Relaxed structures: Fm-3m BaF2(110) on Fd-3m C(110)

3 cells of BaF2(110) on 9 of C(110), with [1-12] along [1-1-4]; the film is strained by +0.1% and +0.1% in the plane and +0.0% along its normal. The learned potential PET-MAD placed the film on the substrate, for up to three pairs of terminations. DFT then relaxed up to 6 Å on each side of the interface, with the rest of the substrate held and the rest of the film rigid, and the same atoms of each slab alone.

The slab of Fd-3m C(110) alone (198 C and 18 H atoms), relaxed in r2SCAN+rVV10:
216
Lattice="2.5165 7.1176 0 -10.0658 3.5588 0 0 0 26.88" pbc="T T F"
H -2.518 1.197 6.788
H -0.001 1.197 6.788
H -8.808 3.25 6.788
H -6.292 3.25 6.788
H -3.775 3.25 6.788
H -1.259 3.25 6.788
H -7.551 4.755 6.788
H -5.034 4.755 6.788
H -2.518 4.755 6.788
H -0.001 4.755 6.788
H -8.808 6.809 6.788
H -6.292 6.809 6.788
H -3.775 6.809 6.788
H -1.259 6.809 6.788
H 1.257 6.809 6.788
H -7.551 8.314 6.788
H -5.034 8.314 6.788
H -2.518 8.314 6.788
C -5.033 1.797 7.699
C -2.517 1.797 7.699
C 0 1.797 7.699
C -6.291 2.65 7.699
C -3.775 2.65 7.699
C -1.258 2.65 7.699
C -7.55 5.356 7.699
C -5.033 5.356 7.699
C -2.517 5.356 7.699
C 0 5.356 7.699
C -8.808 6.209 7.699
C -6.291 6.209 7.699
C -3.775 6.209 7.699
C -1.258 6.209 7.699
C 1.258 6.209 7.699
C -7.55 8.915 7.699
C -5.033 8.915 7.699
C -6.291 9.768 7.699
C 0 0.886 8.928
C -8.808 3.561 8.928
C -6.292 3.561 8.928
C -3.775 3.561 8.928
C -1.259 3.561 8.928
C 1.258 3.561 8.928
C -7.55 4.444 8.928
C -5.033 4.444 8.928
C -2.517 4.444 8.928
C 0 4.445 8.928
C -6.292 7.12 8.928
C -3.775 7.12 8.928
C -1.259 7.12 8.928
C 1.258 7.12 8.928
C -7.55 8.003 8.928
C -5.033 8.003 8.928
C -2.517 8.003 8.928
C 0 8.003 8.928
C -2.516 1.778 10.184
C 0 1.778 10.184
C -6.292 2.669 10.184
C -3.775 2.669 10.184
C -1.259 2.669 10.184
C -7.549 5.337 10.184
C -5.033 5.337 10.184
C -2.516 5.337 10.184
C 0 5.337 10.184
C -8.808 6.228 10.184
C -6.292 6.228 10.184
C -3.775 6.228 10.184
C -1.259 6.228 10.184
C 1.258 6.228 10.184
C -7.549 8.896 10.184
C -5.033 8.896 10.184
C -2.516 8.896 10.184
C -6.292 9.786 10.184
C -2.516 0.89 11.438
C 0 0.89 11.438
C -8.808 3.559 11.438
C -6.291 3.559 11.438
C -3.775 3.559 11.438
C -1.258 3.559 11.438
C 1.258 3.559 11.438
C -7.549 4.449 11.438
C -5.033 4.449 11.438
C -2.517 4.449 11.438
C 0 4.449 11.438
C -6.291 7.118 11.438
C -3.775 7.118 11.438
C -1.258 7.118 11.438
C 1.258 7.118 11.438
C -7.549 8.007 11.438
C -5.033 8.007 11.438
C -2.517 8.007 11.438
C -5.033 1.779 12.696
C -2.517 1.779 12.696
C 0 1.779 12.696
C -6.291 2.669 12.696
C -3.775 2.669 12.696
C -1.258 2.669 12.696
C -7.549 5.338 12.696
C -5.033 5.338 12.696
C -2.517 5.338 12.696
C 0 5.338 12.696
C -8.808 6.228 12.696
C -6.291 6.228 12.696
C -3.775 6.228 12.696
C -1.258 6.228 12.696
C 1.258 6.228 12.696
C -7.549 8.897 12.696
C -5.033 8.897 12.696
C -6.291 9.787 12.696
C -2.516 0.89 13.955
C 0 0.89 13.955
C -8.808 3.559 13.955
C -6.291 3.559 13.955
C -3.775 3.559 13.955
C -1.258 3.559 13.955
C 1.258 3.559 13.955
C -7.549 4.449 13.955
C -5.033 4.449 13.955
C -2.517 4.449 13.955
C 0 4.449 13.955
C -6.291 7.118 13.955
C -3.775 7.118 13.955
C -1.258 7.118 13.955
C 1.258 7.118 13.955
C -7.549 8.007 13.955
C -5.033 8.007 13.955
C -2.517 8.007 13.955
C -5.033 1.779 15.213
C -2.517 1.779 15.213
C 0 1.779 15.213
C -6.291 2.669 15.213
C -3.775 2.669 15.213
C -1.258 2.669 15.213
C -7.549 5.338 15.213
C -5.033 5.338 15.213
C -2.517 5.338 15.213
C 0 5.338 15.213
C -8.808 6.228 15.213
C -6.291 6.228 15.213
C -3.775 6.228 15.213
C -1.258 6.228 15.213
C 1.258 6.228 15.213
C -7.549 8.897 15.213
C -5.033 8.897 15.213
C -6.291 9.787 15.213
C -2.516 0.89 16.471
C 0 0.89 16.471
C -8.808 3.559 16.471
C -6.291 3.559 16.471
C -3.775 3.559 16.471
C -1.258 3.559 16.471
C 1.258 3.559 16.471
C -7.549 4.449 16.471
C -5.033 4.449 16.471
C -2.517 4.449 16.471
C 0 4.449 16.471
C -6.291 7.118 16.471
C -3.775 7.118 16.471
C -1.258 7.118 16.471
C 1.258 7.118 16.471
C -7.549 8.007 16.471
C -5.033 8.007 16.471
C -2.517 8.007 16.471
C -5.033 1.782 17.725
C -2.517 1.782 17.724
C -0.001 1.783 17.724
C -6.292 2.666 17.725
C -3.775 2.666 17.724
C -1.259 2.666 17.724
C -7.549 5.341 17.724
C -5.033 5.341 17.725
C -2.518 5.341 17.724
C -0.001 5.341 17.725
C -8.808 6.224 17.724
C -6.291 6.225 17.724
C -3.776 6.225 17.724
C -1.259 6.225 17.724
C 1.258 6.225 17.725
C -7.549 8.9 17.724
C -5.034 8.9 17.724
C -6.291 9.784 17.725
C -0.002 0.857 19.018
C -8.809 3.596 19.017
C -6.292 3.594 19.018
C -3.775 3.593 19.017
C -1.26 3.593 19.018
C 1.258 3.593 19.017
C -7.551 4.415 19.018
C -5.033 4.413 19.017
C -2.517 4.414 19.018
C -0.001 4.413 19.018
C -6.292 7.152 19.018
C -3.775 7.153 19.017
C -1.258 7.153 19.017
C 1.258 7.153 19.018
C -7.55 7.972 19.017
C -5.034 7.972 19.017
C -2.517 7.973 19.018
C -0.001 7.974 19.017
C -5.034 1.885 20.073
C -2.517 1.885 20.074
C -0.001 1.885 20.075
C -6.292 2.563 20.073
C -3.776 2.563 20.073
C -1.259 2.563 20.074
C -7.549 5.444 20.074
C -5.033 5.444 20.072
C -2.516 5.444 20.073
C -0.001 5.444 20.073
C -8.808 6.122 20.073
C -6.292 6.123 20.074
C -3.775 6.122 20.072
C -1.258 6.123 20.073
C 1.257 6.122 20.072
C -7.55 9.002 20.072
C -5.034 9.003 20.072
C -6.292 9.682 20.071

The strained slab of Fm-3m BaF2(110) alone (27 Ba and 54 F atoms), relaxed in r2SCAN+rVV10:
81
Lattice="2.5165 7.1176 0 -10.0658 3.5588 0 0 0 30.72" pbc="T T F"
F -0.477 0.758 6.708
F -5.567 2.739 6.707
F -1.373 3.925 6.707
F -6.349 5.503 6.708
F -2.155 6.689 6.708
F -7.244 8.671 6.707
Ba -8.055 3.527 6.775
Ba -3.861 4.714 6.775
Ba 0.334 5.9 6.774
Ba -0.925 2.341 8.76
F -3.444 3.241 8.831
F 0.75 4.427 8.831
F -8.471 4.999 8.832
F -4.277 6.186 8.832
Ba -6.797 7.085 8.76
F -0.083 7.372 8.832
Ba -2.603 8.272 8.76
F -5.122 9.172 8.832
F -0.505 0.861 10.995
F -5.536 2.633 10.995
Ba -8.055 3.526 11.025
F -1.342 3.819 10.996
Ba -3.86 4.713 11.025
F -6.377 5.606 10.995
Ba 0.334 5.899 11.025
F -2.183 6.792 10.995
F -7.214 8.565 10.996
Ba -0.923 2.339 13.185
F -3.439 3.229 13.185
F 0.755 4.415 13.185
F -8.472 5.008 13.185
F -4.278 6.194 13.185
Ba -6.795 7.084 13.185
F -0.084 7.381 13.185
Ba -2.6 8.27 13.185
F -5.117 9.16 13.185
F -0.503 0.856 15.361
F -5.536 2.636 15.361
Ba -8.053 3.525 15.361
F -1.342 3.822 15.361
Ba -3.859 4.712 15.361
F -6.375 5.601 15.361
Ba 0.335 5.898 15.361
F -2.181 6.788 15.361
F -7.214 8.567 15.361
Ba -0.923 2.339 17.536
F -3.439 3.229 17.536
F 0.755 4.415 17.536
F -8.472 5.008 17.536
F -4.278 6.194 17.536
Ba -6.795 7.084 17.536
F -0.084 7.381 17.536
Ba -2.6 8.27 17.536
F -5.117 9.16 17.536
F -0.506 0.862 19.732
F -5.535 2.631 19.732
Ba -8.055 3.526 19.7
F -1.341 3.817 19.732
Ba -3.86 4.712 19.7
F -6.378 5.607 19.732
Ba 0.334 5.899 19.7
F -2.183 6.793 19.732
F -7.213 8.562 19.732
F -3.444 3.241 21.893
F 0.75 4.428 21.893
F -8.471 5.001 21.892
F -4.277 6.187 21.892
F -0.083 7.374 21.892
F -5.121 9.173 21.893
Ba -0.926 2.341 21.972
Ba -6.798 7.086 21.972
Ba -2.604 8.273 21.972
Ba -8.055 3.527 23.945
Ba -3.861 4.714 23.945
Ba 0.333 5.9 23.945
F -0.473 0.747 24.024
F -5.569 2.751 24.032
F -1.375 3.937 24.032
F -6.344 5.492 24.024
F -2.15 6.679 24.024
F -7.246 8.682 24.032
